Relaxed structures from a DFT study of these cases:
- a 2-atom Ti cluster on bare TiC(100)
- a single Ti adatom on bare TiC(100)
- a 3-atom Ti cluster on bare TiC(100)
- a 4-atom Ti cluster on bare TiC(100)
- a 5-atom Ti cluster on bare TiC(100)
- a 6-atom Ti cluster on bare TiC(100)

They can include metastable forms and reference structures, such as a clean host or a free molecule. Learned potentials proposed many of the starting structures, and made any amorphous part.

A slab (C52Ti56, net moment 1.9 μB), relaxed in r2SCAN+rVV10 with the first 52 atoms held:
108
Lattice="11.0156 0 0 0 11.0156 0 0 0 25" pbc="T T F"
C 0 0 2
Ti 2.118 0.424 2
C 4.237 0.847 2
Ti 6.355 1.271 2
C 8.474 1.695 2
Ti 10.592 2.118 2
C 1.695 2.542 2
Ti 3.813 2.966 2
C 5.932 3.389 2
Ti 8.05 3.813 2
C 10.168 4.237 2
Ti 1.271 4.66 2
C 3.389 5.084 2
Ti 5.508 5.508 2
C 7.626 5.932 2
Ti 9.745 6.355 2
C 0.847 6.779 2
Ti 2.966 7.202 2
C 5.084 7.626 2
Ti 7.202 8.05 2
C 9.321 8.474 2
Ti 0.424 8.897 2
C 2.542 9.321 2
Ti 4.66 9.745 2
C 6.779 10.168 2
Ti 8.897 10.592 2
Ti 0 0 4.16
C 2.118 0.424 4.16
Ti 4.237 0.847 4.16
C 6.355 1.271 4.16
Ti 8.474 1.695 4.16
C 10.592 2.118 4.16
Ti 1.695 2.542 4.16
C 3.813 2.966 4.16
Ti 5.932 3.389 4.16
C 8.05 3.813 4.16
Ti 10.168 4.237 4.16
C 1.271 4.66 4.16
Ti 3.389 5.084 4.16
C 5.508 5.508 4.16
Ti 7.626 5.932 4.16
C 9.745 6.355 4.16
Ti 0.847 6.779 4.16
C 2.966 7.202 4.16
Ti 5.084 7.626 4.16
C 7.202 8.05 4.16
Ti 9.321 8.474 4.16
C 0.424 8.897 4.16
Ti 2.542 9.321 4.16
C 4.66 9.745 4.16
Ti 6.779 10.168 4.16
C 8.897 10.592 4.16
Ti 6.347 1.275 6.235
Ti 8.902 10.591 6.228
Ti 2.106 0.427 6.287
C 4.242 0.853 6.325
C 8.462 1.68 6.336
Ti 10.602 2.115 6.294
C 1.685 2.543 6.322
Ti 3.814 2.976 6.296
Ti 8.039 3.822 6.296
C 10.169 4.243 6.321
Ti 1.272 4.662 6.289
C 3.393 5.085 6.323
Ti 5.508 5.51 6.304
C 7.627 5.931 6.337
Ti 9.755 6.34 6.284
C 0.856 6.778 6.318
Ti 2.969 7.2 6.297
Ti 7.207 8.034 6.289
C 9.324 8.487 6.326
Ti 0.431 8.903 6.296
C 2.548 9.325 6.333
Ti 4.646 9.741 6.289
C 6.787 10.179 6.293
C 11.003 -0.001 6.354
C 5.933 3.376 6.358
C 5.09 7.623 6.352
Ti 6.743 10.129 8.313
Ti 4.151 0.913 8.371
Ti 8.527 1.789 8.361
Ti 1.679 2.568 8.392
Ti 10.186 4.255 8.391
Ti 3.379 5.085 8.394
Ti 7.648 5.918 8.414
Ti 0.873 6.771 8.388
Ti 5.064 7.592 8.437
Ti 9.414 8.422 8.367
Ti 2.532 9.319 8.403
Ti 0.037 0.004 8.459
C 2.086 0.433 8.529
C 10.571 2.121 8.515
C 3.798 2.974 8.498
Ti 5.911 3.428 8.458
C 8.056 3.806 8.52
C 1.273 4.659 8.505
C 5.51 5.479 8.527
C 9.761 6.36 8.51
C 2.973 7.197 8.511
C 0.443 8.894 8.495
C 7.224 8.035 8.629
C 4.637 9.754 8.61
C 6.319 1.135 9.05
C 8.792 10.491 9.096
Ti 7.726 8.985 10.445
Ti 5.327 10.583 10.438
Ti 7.795 0.663 10.518
Ti 6.844 10.183 12.508

A slab (C52Ti56, net moment 4.8 μB), relaxed in r2SCAN+rVV10 with the first 52 atoms held:
108
Lattice="11.0156 0 0 0 11.0156 0 0 0 25" pbc="T T F"
C 0 0 2
Ti 2.118 0.424 2
C 4.237 0.847 2
Ti 6.355 1.271 2
C 8.474 1.695 2
Ti 10.592 2.118 2
C 1.695 2.542 2
Ti 3.813 2.966 2
C 5.932 3.389 2
Ti 8.05 3.813 2
C 10.168 4.237 2
Ti 1.271 4.66 2
C 3.389 5.084 2
Ti 5.508 5.508 2
C 7.626 5.932 2
Ti 9.745 6.355 2
C 0.847 6.779 2
Ti 2.966 7.202 2
C 5.084 7.626 2
Ti 7.202 8.05 2
C 9.321 8.474 2
Ti 0.424 8.897 2
C 2.542 9.321 2
Ti 4.66 9.745 2
C 6.779 10.168 2
Ti 8.897 10.592 2
Ti 0 0 4.16
C 2.118 0.424 4.16
Ti 4.237 0.847 4.16
C 6.355 1.271 4.16
Ti 8.474 1.695 4.16
C 10.592 2.118 4.16
Ti 1.695 2.542 4.16
C 3.813 2.966 4.16
Ti 5.932 3.389 4.16
C 8.05 3.813 4.16
Ti 10.168 4.237 4.16
C 1.271 4.66 4.16
Ti 3.389 5.084 4.16
C 5.508 5.508 4.16
Ti 7.626 5.932 4.16
C 9.745 6.355 4.16
Ti 0.847 6.779 4.16
C 2.966 7.202 4.16
Ti 5.084 7.626 4.16
C 7.202 8.05 4.16
Ti 9.321 8.474 4.16
C 0.424 8.897 4.16
Ti 2.542 9.321 4.16
C 4.66 9.745 4.16
Ti 6.779 10.168 4.16
C 8.897 10.592 4.16
Ti 8.897 10.592 6.205
Ti 2.133 0.431 6.278
C 4.239 0.853 6.332
Ti 6.355 1.271 6.285
C 8.479 1.685 6.324
Ti 10.591 2.12 6.28
C 1.688 2.546 6.34
Ti 3.818 2.969 6.294
C 5.927 3.385 6.337
Ti 8.044 3.83 6.28
C 10.172 4.231 6.336
Ti 1.273 4.652 6.295
C 3.389 5.084 6.326
Ti 5.505 5.516 6.295
C 7.622 5.937 6.336
Ti 9.751 6.338 6.28
C 0.852 6.783 6.337
Ti 2.961 7.199 6.294
C 5.091 7.622 6.34
Ti 7.203 8.048 6.28
C 9.316 8.483 6.324
Ti 0.424 8.897 6.285
C 2.54 9.315 6.332
Ti 4.646 9.737 6.278
C 6.79 10.17 6.324
C 11.005 11.014 6.324
Ti 0.141 0.035 8.377
Ti 4.204 0.859 8.399
Ti 8.45 1.84 8.377
Ti 1.721 2.568 8.417
Ti 5.904 3.429 8.405
Ti 10.178 4.26 8.412
Ti 3.389 5.084 8.394
Ti 7.616 5.909 8.412
Ti 0.875 6.74 8.405
Ti 5.057 7.6 8.417
Ti 9.345 8.328 8.377
Ti 2.575 9.31 8.399
Ti 6.637 10.133 8.377
C 2.143 0.427 8.495
C 3.806 2.968 8.521
C 8.043 3.838 8.499
C 1.273 4.667 8.515
C 5.506 5.502 8.515
C 9.751 6.33 8.499
C 2.972 7.201 8.52
C 4.636 9.741 8.495
C 6.382 1.256 8.671
C 10.574 2.086 8.721
C 7.221 8.082 8.721
C 0.397 8.912 8.67
C 8.897 10.592 9.473
Ti 7.196 0.714 10.506
Ti 9.891 1.059 10.51
Ti 7.904 9.109 10.51
Ti 10.599 9.454 10.506

A slab (C52Ti56, net moment 1.5 μB), relaxed in RPBE with the first 52 atoms held:
108
Lattice="11.0156 0 0 0 11.0156 0 0 0 25" pbc="T T F"
C 0 0 2
Ti 2.118 0.424 2
C 4.237 0.847 2
Ti 6.355 1.271 2
C 8.474 1.695 2
Ti 10.592 2.118 2
C 1.695 2.542 2
Ti 3.813 2.966 2
C 5.932 3.389 2
Ti 8.05 3.813 2
C 10.168 4.237 2
Ti 1.271 4.66 2
C 3.389 5.084 2
Ti 5.508 5.508 2
C 7.626 5.932 2
Ti 9.745 6.355 2
C 0.847 6.779 2
Ti 2.966 7.202 2
C 5.084 7.626 2
Ti 7.202 8.05 2
C 9.321 8.474 2
Ti 0.424 8.897 2
C 2.542 9.321 2
Ti 4.66 9.745 2
C 6.779 10.168 2
Ti 8.897 10.592 2
Ti 0 0 4.16
C 2.118 0.424 4.16
Ti 4.237 0.847 4.16
C 6.355 1.271 4.16
Ti 8.474 1.695 4.16
C 10.592 2.118 4.16
Ti 1.695 2.542 4.16
C 3.813 2.966 4.16
Ti 5.932 3.389 4.16
C 8.05 3.813 4.16
Ti 10.168 4.237 4.16
C 1.271 4.66 4.16
Ti 3.389 5.084 4.16
C 5.508 5.508 4.16
Ti 7.626 5.932 4.16
C 9.745 6.355 4.16
Ti 0.847 6.779 4.16
C 2.966 7.202 4.16
Ti 5.084 7.626 4.16
C 7.202 8.05 4.16
Ti 9.321 8.474 4.16
C 0.424 8.897 4.16
Ti 2.542 9.321 4.16
C 4.66 9.745 4.16
Ti 6.779 10.168 4.16
C 8.897 10.592 4.16
Ti 8.057 3.814 6.235
Ti 9.751 6.362 6.235
Ti 2.111 0.412 6.327
Ti 6.357 1.272 6.319
Ti 10.586 2.118 6.328
Ti 3.805 2.955 6.309
Ti 1.277 4.654 6.315
Ti 5.513 5.501 6.321
C 7.642 5.925 6.325
Ti 2.974 7.2 6.325
Ti 7.193 8.061 6.304
C 9.328 8.48 6.334
Ti 0.425 8.894 6.304
Ti 4.655 9.743 6.32
Ti 8.896 10.614 6.307
C 0.002 -0.001 6.371
C 4.233 0.838 6.351
C 8.471 1.714 6.382
C 1.699 2.54 6.355
C 5.949 3.391 6.365
C 10.152 4.248 6.393
C 3.397 5.077 6.366
C 0.838 6.779 6.372
C 5.086 7.621 6.381
C 2.531 9.313 6.378
C 6.771 10.168 6.359
Ti 4.222 0.82 8.44
Ti 1.719 2.517 8.443
Ti 5.885 3.292 8.446
Ti 7.647 5.992 8.386
Ti 9.294 8.606 8.393
Ti 6.751 10.197 8.449
Ti 0.011 0.035 8.479
Ti 8.471 1.66 8.504
Ti 10.253 4.167 8.491
Ti 3.398 5.048 8.458
Ti 0.946 6.723 8.464
Ti 5.058 7.644 8.481
Ti 2.552 9.318 8.483
C 2.111 0.417 8.586
C 6.352 1.261 8.58
C 10.593 2.128 8.596
C 3.828 2.944 8.584
C 1.273 4.64 8.587
C 2.963 7.183 8.587
C 4.64 9.733 8.595
C 8.877 10.655 8.568
C 5.527 5.497 8.73
C 7.23 8.079 8.693
C 0.376 8.866 8.864
C 9.619 6.521 9.318
C 7.966 3.982 9.353
Ti 6.44 5.031 10.511
Ti 7.944 7.518 10.613
Ti 10.648 7.832 10.557
Ti 9.035 5.116 10.753

A slab (C52Ti56, net moment 0.4 μB), relaxed in PBEsol with the first 52 atoms held:
108
Lattice="11.0156 0 0 0 11.0156 0 0 0 25" pbc="T T F"
C 0 0 2
Ti 2.118 0.424 2
C 4.237 0.847 2
Ti 6.355 1.271 2
C 8.474 1.695 2
Ti 10.592 2.118 2
C 1.695 2.542 2
Ti 3.813 2.966 2
C 5.932 3.389 2
Ti 8.05 3.813 2
C 10.168 4.237 2
Ti 1.271 4.66 2
C 3.389 5.084 2
Ti 5.508 5.508 2
C 7.626 5.932 2
Ti 9.745 6.355 2
C 0.847 6.779 2
Ti 2.966 7.202 2
C 5.084 7.626 2
Ti 7.202 8.05 2
C 9.321 8.474 2
Ti 0.424 8.897 2
C 2.542 9.321 2
Ti 4.66 9.745 2
C 6.779 10.168 2
Ti 8.897 10.592 2
Ti 0 0 4.16
C 2.118 0.424 4.16
Ti 4.237 0.847 4.16
C 6.355 1.271 4.16
Ti 8.474 1.695 4.16
C 10.592 2.118 4.16
Ti 1.695 2.542 4.16
C 3.813 2.966 4.16
Ti 5.932 3.389 4.16
C 8.05 3.813 4.16
Ti 10.168 4.237 4.16
C 1.271 4.66 4.16
Ti 3.389 5.084 4.16
C 5.508 5.508 4.16
Ti 7.626 5.932 4.16
C 9.745 6.355 4.16
Ti 0.847 6.779 4.16
C 2.966 7.202 4.16
Ti 5.084 7.626 4.16
C 7.202 8.05 4.16
Ti 9.321 8.474 4.16
C 0.424 8.897 4.16
Ti 2.542 9.321 4.16
C 4.66 9.745 4.16
Ti 6.779 10.168 4.16
C 8.897 10.592 4.16
Ti 8.055 3.813 6.212
C 7.641 5.926 6.25
Ti 9.752 6.365 6.208
C 0.002 -0.001 6.316
Ti 2.111 0.41 6.28
C 4.233 0.836 6.297
Ti 6.357 1.27 6.272
C 8.471 1.712 6.327
Ti 10.588 2.115 6.28
C 1.7 2.537 6.301
Ti 3.804 2.952 6.264
C 5.948 3.39 6.308
C 10.155 4.248 6.329
Ti 1.281 4.651 6.266
C 3.399 5.075 6.31
Ti 5.508 5.5 6.272
C 0.841 6.777 6.311
Ti 2.978 7.199 6.275
C 5.085 7.622 6.323
Ti 7.191 8.069 6.256
C 9.328 8.482 6.273
Ti 0.425 8.894 6.271
C 2.532 9.312 6.322
Ti 4.655 9.744 6.275
C 6.771 10.17 6.303
Ti 8.895 10.618 6.259
Ti 4.223 0.817 8.346
Ti 7.638 6.004 8.257
Ti 9.289 8.61 8.29
Ti 0.008 0.029 8.383
Ti 8.472 1.663 8.405
Ti 1.719 2.513 8.35
Ti 5.884 3.288 8.351
Ti 10.267 4.172 8.379
Ti 3.4 5.046 8.364
Ti 0.956 6.718 8.358
Ti 5.064 7.645 8.385
Ti 2.552 9.313 8.386
Ti 6.755 10.195 8.357
C 2.11 0.413 8.478
C 6.352 1.256 8.469
C 10.597 2.126 8.489
C 3.827 2.941 8.472
C 1.29 4.636 8.476
C 2.971 7.182 8.479
C 4.641 9.733 8.482
C 8.877 10.659 8.46
C 5.525 5.499 8.609
C 7.229 8.082 8.571
C 0.372 8.854 8.711
C 7.965 3.986 9.129
C 9.603 6.508 9.092
Ti 6.484 5.041 10.324
Ti 7.991 7.452 10.44
Ti 10.64 7.753 10.369
Ti 9.061 5.071 10.518

A slab (C52Ti56, net moment 2.2 μB), relaxed in RPBE with the first 52 atoms held:
108
Lattice="11.0156 0 0 0 11.0156 0 0 0 25" pbc="T T F"
C 0 0 2
Ti 2.118 0.424 2
C 4.237 0.847 2
Ti 6.355 1.271 2
C 8.474 1.695 2
Ti 10.592 2.118 2
C 1.695 2.542 2
Ti 3.813 2.966 2
C 5.932 3.389 2
Ti 8.05 3.813 2
C 10.168 4.237 2
Ti 1.271 4.66 2
C 3.389 5.084 2
Ti 5.508 5.508 2
C 7.626 5.932 2
Ti 9.745 6.355 2
C 0.847 6.779 2
Ti 2.966 7.202 2
C 5.084 7.626 2
Ti 7.202 8.05 2
C 9.321 8.474 2
Ti 0.424 8.897 2
C 2.542 9.321 2
Ti 4.66 9.745 2
C 6.779 10.168 2
Ti 8.897 10.592 2
Ti 0 0 4.16
C 2.118 0.424 4.16
Ti 4.237 0.847 4.16
C 6.355 1.271 4.16
Ti 8.474 1.695 4.16
C 10.592 2.118 4.16
Ti 1.695 2.542 4.16
C 3.813 2.966 4.16
Ti 5.932 3.389 4.16
C 8.05 3.813 4.16
Ti 10.168 4.237 4.16
C 1.271 4.66 4.16
Ti 3.389 5.084 4.16
C 5.508 5.508 4.16
Ti 7.626 5.932 4.16
C 9.745 6.355 4.16
Ti 0.847 6.779 4.16
C 2.966 7.202 4.16
Ti 5.084 7.626 4.16
C 7.202 8.05 4.16
Ti 9.321 8.474 4.16
C 0.424 8.897 4.16
Ti 2.542 9.321 4.16
C 4.66 9.745 4.16
Ti 6.779 10.168 4.16
C 8.897 10.592 4.16
Ti 6.348 1.276 6.244
Ti 8.903 10.592 6.241
Ti 2.107 0.425 6.315
Ti 10.598 2.113 6.323
Ti 3.814 2.975 6.325
Ti 8.039 3.818 6.327
Ti 1.271 4.661 6.316
Ti 5.509 5.509 6.332
Ti 9.752 6.343 6.312
C 0.854 6.778 6.347
Ti 2.97 7.202 6.326
Ti 7.207 8.038 6.321
Ti 0.43 8.903 6.326
Ti 4.652 9.743 6.32
C 6.787 10.182 6.333
C 4.243 0.852 6.358
C 8.46 1.677 6.37
C 1.686 2.542 6.35
C 5.933 3.376 6.387
C 10.167 4.24 6.35
C 3.393 5.085 6.351
C 7.627 5.931 6.367
C 5.091 7.625 6.382
C 9.323 8.486 6.358
C 2.548 9.325 6.364
C 11.003 11.014 6.383
Ti 4.152 0.911 8.432
Ti 8.52 1.77 8.428
Ti 1.677 2.567 8.444
Ti 10.182 4.25 8.443
Ti 3.378 5.086 8.446
Ti 0.872 6.771 8.44
Ti 9.41 8.424 8.429
Ti 6.756 10.133 8.388
Ti 0.035 0.003 8.517
Ti 5.911 3.427 8.519
Ti 7.649 5.915 8.467
Ti 5.068 7.59 8.494
Ti 2.532 9.319 8.459
C 2.087 0.433 8.601
C 10.568 2.116 8.586
C 3.797 2.974 8.566
C 8.053 3.799 8.591
C 1.271 4.658 8.575
C 5.51 5.478 8.601
C 9.76 6.359 8.582
C 2.972 7.197 8.581
C 0.444 8.895 8.567
C 7.223 8.038 8.709
C 4.645 9.758 8.706
C 6.3 1.126 9.238
C 8.783 10.487 9.247
Ti 7.725 8.975 10.546
Ti 5.309 10.576 10.542
Ti 7.8 0.69 10.672
Ti 6.819 10.227 12.623

A slab (C52Ti56, net moment 1.9 μB), relaxed in PBEsol with the first 52 atoms held:
108
Lattice="11.0156 0 0 0 11.0156 0 0 0 25" pbc="T T F"
C 0 0 2
Ti 2.118 0.424 2
C 4.237 0.847 2
Ti 6.355 1.271 2
C 8.474 1.695 2
Ti 10.592 2.118 2
C 1.695 2.542 2
Ti 3.813 2.966 2
C 5.932 3.389 2
Ti 8.05 3.813 2
C 10.168 4.237 2
Ti 1.271 4.66 2
C 3.389 5.084 2
Ti 5.508 5.508 2
C 7.626 5.932 2
Ti 9.745 6.355 2
C 0.847 6.779 2
Ti 2.966 7.202 2
C 5.084 7.626 2
Ti 7.202 8.05 2
C 9.321 8.474 2
Ti 0.424 8.897 2
C 2.542 9.321 2
Ti 4.66 9.745 2
C 6.779 10.168 2
Ti 8.897 10.592 2
Ti 0 0 4.16
C 2.118 0.424 4.16
Ti 4.237 0.847 4.16
C 6.355 1.271 4.16
Ti 8.474 1.695 4.16
C 10.592 2.118 4.16
Ti 1.695 2.542 4.16
C 3.813 2.966 4.16
Ti 5.932 3.389 4.16
C 8.05 3.813 4.16
Ti 10.168 4.237 4.16
C 1.271 4.66 4.16
Ti 3.389 5.084 4.16
C 5.508 5.508 4.16
Ti 7.626 5.932 4.16
C 9.745 6.355 4.16
Ti 0.847 6.779 4.16
C 2.966 7.202 4.16
Ti 5.084 7.626 4.16
C 7.202 8.05 4.16
Ti 9.321 8.474 4.16
C 0.424 8.897 4.16
Ti 2.542 9.321 4.16
C 4.66 9.745 4.16
Ti 6.779 10.168 4.16
C 8.897 10.592 4.16
Ti 6.348 1.278 6.221
Ti 8.905 10.592 6.222
Ti 2.104 0.426 6.266
C 4.239 0.855 6.296
C 8.464 1.681 6.301
Ti 10.601 2.115 6.272
C 1.686 2.544 6.297
Ti 3.813 2.978 6.274
C 5.933 3.379 6.33
Ti 8.04 3.821 6.276
C 10.169 4.241 6.297
Ti 1.272 4.662 6.27
C 3.392 5.086 6.298
Ti 5.508 5.511 6.283
C 7.628 5.93 6.311
Ti 9.755 6.34 6.263
C 0.855 6.778 6.293
Ti 2.97 7.202 6.278
C 5.089 7.623 6.324
Ti 7.207 8.031 6.272
C 9.326 8.482 6.297
Ti 0.433 8.902 6.274
C 2.547 9.325 6.308
Ti 4.645 9.74 6.27
C 6.784 10.179 6.263
C 11.005 11.014 6.326
Ti 4.147 0.911 8.323
Ti 8.526 1.776 8.316
Ti 1.679 2.566 8.349
Ti 0.873 6.771 8.346
Ti 9.413 8.419 8.32
Ti 6.748 10.123 8.263
Ti 0.034 0.002 8.411
Ti 5.911 3.43 8.412
Ti 10.184 4.25 8.35
Ti 3.38 5.088 8.351
Ti 7.649 5.917 8.37
Ti 5.07 7.597 8.398
Ti 2.531 9.32 8.363
C 2.085 0.434 8.487
C 10.574 2.12 8.48
C 3.796 2.977 8.46
C 8.055 3.806 8.485
C 1.273 4.66 8.466
C 5.51 5.481 8.488
C 9.762 6.356 8.472
C 2.973 7.197 8.471
C 0.446 8.893 8.461
C 7.223 8.039 8.58
C 4.643 9.758 8.576
C 6.306 1.12 9.023
C 8.775 10.494 9.022
Ti 7.817 0.722 10.44
Ti 7.787 9.006 10.353
Ti 5.316 10.645 10.355
Ti 6.838 10.264 12.24

A slab (C52Ti57, net moment 1.6 μB), relaxed in r2SCAN+rVV10 with the first 52 atoms held:
109
Lattice="11.0156 0 0 0 11.0156 0 0 0 25" pbc="T T F"
C 0 0 2
Ti 2.118 0.424 2
C 4.237 0.847 2
Ti 6.355 1.271 2
C 8.474 1.695 2
Ti 10.592 2.118 2
C 1.695 2.542 2
Ti 3.813 2.966 2
C 5.932 3.389 2
Ti 8.05 3.813 2
C 10.168 4.237 2
Ti 1.271 4.66 2
C 3.389 5.084 2
Ti 5.508 5.508 2
C 7.626 5.932 2
Ti 9.745 6.355 2
C 0.847 6.779 2
Ti 2.966 7.202 2
C 5.084 7.626 2
Ti 7.202 8.05 2
C 9.321 8.474 2
Ti 0.424 8.897 2
C 2.542 9.321 2
Ti 4.66 9.745 2
C 6.779 10.168 2
Ti 8.897 10.592 2
Ti 0 0 4.16
C 2.118 0.424 4.16
Ti 4.237 0.847 4.16
C 6.355 1.271 4.16
Ti 8.474 1.695 4.16
C 10.592 2.118 4.16
Ti 1.695 2.542 4.16
C 3.813 2.966 4.16
Ti 5.932 3.389 4.16
C 8.05 3.813 4.16
Ti 10.168 4.237 4.16
C 1.271 4.66 4.16
Ti 3.389 5.084 4.16
C 5.508 5.508 4.16
Ti 7.626 5.932 4.16
C 9.745 6.355 4.16
Ti 0.847 6.779 4.16
C 2.966 7.202 4.16
Ti 5.084 7.626 4.16
C 7.202 8.05 4.16
Ti 9.321 8.474 4.16
C 0.424 8.897 4.16
Ti 2.542 9.321 4.16
C 4.66 9.745 4.16
Ti 6.779 10.168 4.16
C 8.897 10.592 4.16
Ti 2.127 0.426 6.26
C 4.232 0.848 6.324
Ti 6.367 1.272 6.285
C 8.465 1.695 6.337
Ti 10.577 2.11 6.284
C 1.703 2.541 6.285
Ti 3.809 2.962 6.273
Ti 8.04 3.815 6.288
C 10.158 4.243 6.297
Ti 1.274 4.686 6.284
Ti 5.504 5.498 6.304
C 7.619 5.926 6.341
Ti 9.74 6.363 6.29
C 0.855 6.786 6.335
Ti 2.97 7.206 6.292
C 5.081 7.625 6.324
Ti 7.197 8.045 6.281
C 9.321 8.477 6.32
Ti 0.439 8.902 6.294
C 2.545 9.333 6.35
Ti 4.663 9.729 6.282
C 6.788 10.159 6.315
Ti 8.892 10.589 6.276
C 0.013 11.013 6.337
C 5.924 3.384 6.361
C 3.391 5.079 6.357
Ti 1.631 2.608 8.303
Ti 10.151 4.253 8.322
Ti 4.341 0.771 8.355
Ti 8.438 1.637 8.415
Ti 5.915 3.372 8.445
Ti 3.415 5.12 8.432
Ti 7.564 5.966 8.423
Ti 0.889 6.834 8.422
Ti 5.085 7.631 8.391
Ti 9.311 8.506 8.363
Ti 2.574 9.314 8.438
Ti 6.791 10.138 8.378
Ti 11 10.961 8.395
C 6.364 1.238 8.49
C 10.587 2.099 8.503
C 5.489 5.507 8.506
C 9.733 6.39 8.536
C 2.979 7.216 8.531
C 7.194 8.048 8.511
C 0.434 8.908 8.509
C 4.685 9.735 8.489
C 8.916 10.581 8.514
C 1.258 4.68 8.567
C 8.02 3.795 8.683
C 3.799 2.907 8.801
C 2.171 0.482 8.868
Ti 2.776 1.846 10.304
Ti 10.769 2.071 10.471
Ti 9.785 6.269 10.483
Ti 8.717 3.928 10.596
Ti 0.833 4.42 10.566

A slab (C52Ti57, net moment 5.5 μB), relaxed in r2SCAN+rVV10 with the first 52 atoms held:
109
Lattice="11.0156 0 0 0 11.0156 0 0 0 25" pbc="T T F"
C 0 0 2
Ti 2.118 0.424 2
C 4.237 0.847 2
Ti 6.355 1.271 2
C 8.474 1.695 2
Ti 10.592 2.118 2
C 1.695 2.542 2
Ti 3.813 2.966 2
C 5.932 3.389 2
Ti 8.05 3.813 2
C 10.168 4.237 2
Ti 1.271 4.66 2
C 3.389 5.084 2
Ti 5.508 5.508 2
C 7.626 5.932 2
Ti 9.745 6.355 2
C 0.847 6.779 2
Ti 2.966 7.202 2
C 5.084 7.626 2
Ti 7.202 8.05 2
C 9.321 8.474 2
Ti 0.424 8.897 2
C 2.542 9.321 2
Ti 4.66 9.745 2
C 6.779 10.168 2
Ti 8.897 10.592 2
Ti 0 0 4.16
C 2.118 0.424 4.16
Ti 4.237 0.847 4.16
C 6.355 1.271 4.16
Ti 8.474 1.695 4.16
C 10.592 2.118 4.16
Ti 1.695 2.542 4.16
C 3.813 2.966 4.16
Ti 5.932 3.389 4.16
C 8.05 3.813 4.16
Ti 10.168 4.237 4.16
C 1.271 4.66 4.16
Ti 3.389 5.084 4.16
C 5.508 5.508 4.16
Ti 7.626 5.932 4.16
C 9.745 6.355 4.16
Ti 0.847 6.779 4.16
C 2.966 7.202 4.16
Ti 5.084 7.626 4.16
C 7.202 8.05 4.16
Ti 9.321 8.474 4.16
C 0.424 8.897 4.16
Ti 2.542 9.321 4.16
C 4.66 9.745 4.16
Ti 6.779 10.168 4.16
C 8.897 10.592 4.16
C 0.002 0.002 6.323
Ti 2.121 0.43 6.278
C 4.232 0.851 6.332
Ti 6.356 1.268 6.3
C 8.477 1.699 6.332
Ti 10.597 2.125 6.284
C 1.693 2.544 6.323
Ti 3.806 2.97 6.283
C 5.93 3.391 6.323
Ti 8.056 3.811 6.278
C 10.17 4.238 6.323
Ti 1.271 4.66 6.289
C 3.388 5.083 6.322
Ti 5.502 5.51 6.279
C 7.628 5.93 6.323
Ti 9.751 6.351 6.283
C 0.849 6.777 6.322
Ti 2.961 7.196 6.284
C 5.081 7.622 6.334
Ti 7.203 8.053 6.3
C 9.326 8.47 6.332
Ti 0.422 8.891 6.278
C 2.54 9.319 6.322
Ti 4.663 9.745 6.3
Ti 8.894 10.593 6.3
C 6.779 10.169 6.35
Ti 0.05 0.015 8.367
Ti 4.173 0.895 8.397
Ti 8.519 1.758 8.398
Ti 1.685 2.56 8.396
Ti 5.916 3.439 8.366
Ti 10.185 4.246 8.397
Ti 3.373 5.075 8.395
Ti 7.641 5.881 8.366
Ti 0.857 6.761 8.396
Ti 5.038 7.563 8.398
Ti 9.386 8.428 8.397
Ti 2.492 9.306 8.366
Ti 6.778 10.168 8.442
C 2.11 0.427 8.516
C 10.6 2.128 8.521
C 3.804 2.975 8.522
C 8.053 3.821 8.513
C 1.271 4.66 8.51
C 5.505 5.5 8.513
C 9.754 6.346 8.524
C 2.957 7.193 8.52
C 0.433 8.894 8.514
C 6.349 1.298 8.57
C 7.208 8.024 8.568
C 4.635 9.738 8.568
C 8.924 10.598 8.569
Ti 6.34 1.284 10.515
Ti 7.226 8.038 10.51
Ti 4.642 9.756 10.51
Ti 8.915 10.589 10.515
Ti 6.777 10.166 11.729
